Relaxed crystal structures

FePd2Au2 (I4/mmm), relaxed in r2SCAN:
{"group": "I4/mmm", "cell": {"a": 2.911, "c": 18.417}, "sites": [["Fe", "2a", 0, 0, 0], ["Pd", "4e", 0, 0, 0.4142], ["Au", "4e", 0, 0, 0.194]]}

FePd3In (Cmmm), relaxed in r2SCAN:
{"group": "Cmmm", "cell": {"a": 4.082, "b": 19.362, "c": 3.929}, "sites": [["Fe", "2a", 0, 0, 0], ["Fe", "2c", 0.5, 0, 0.5], ["Pd", "4i", 0, 0.4141, 0], ["Pd", "4j", 0, 0.0875, 0.5], ["In", "4i", 0, 0.1887, 0], ["Pd", "4j", 0, 0.3016, 0.5]]}

FePd3Tl (Cmmm), relaxed in r2SCAN:
{"group": "Cmmm", "cell": {"a": 4.09, "b": 19.639, "c": 4.014}, "sites": [["Fe", "2a", 0, 0, 0], ["Fe", "2c", 0.5, 0, 0.5], ["Pd", "4i", 0, 0.4172, 0], ["Pd", "4j", 0, 0.084, 0.5], ["Tl", "4i", 0, 0.1868, 0], ["Pd", "4j", 0, 0.3044, 0.5]]}

FePd3Pb (I4/mmm), relaxed in r2SCAN:
{"group": "I4/mmm", "cell": {"a": 4.072, "c": 20.465}, "sites": [["Fe", "2a", 0, 0, 0], ["Fe", "2b", 0, 0, 0.5], ["Pd", "4e", 0, 0, 0.1763], ["Pd", "8g", 0, 0.5, 0.0793], ["Pb", "4e", 0, 0, 0.3131]]}

FePd6Pb2 (I4/mmm), relaxed in r2SCAN:
{"group": "I4/mmm", "cell": {"a": 4.067, "c": 36.872}, "sites": [["Fe", "2a", 0, 0, 0], ["Fe", "2b", 0, 0, 0.5], ["Pd", "8g", 0, 0.5, 0.0445], ["Pd", "4e", 0, 0, 0.102], ["Pb", "4e", 0, 0, 0.3981], ["Pd", "8g", 0, 0.5, 0.1574], ["Pd", "4e", 0, 0, 0.2103], ["Pb", "4e", 0, 0, 0.2859]]}

FePd3Cd (Cmmm), relaxed in r2SCAN:
{"group": "Cmmm", "cell": {"a": 4.027, "b": 19.61, "c": 3.874}, "sites": [["Fe", "2a", 0, 0, 0], ["Fe", "2c", 0.5, 0, 0.5], ["Pd", "4i", 0, 0.4114, 0], ["Pd", "4j", 0, 0.089, 0.5], ["Cd", "4i", 0, 0.1934, 0], ["Pd", "4j", 0, 0.3027, 0.5]]}
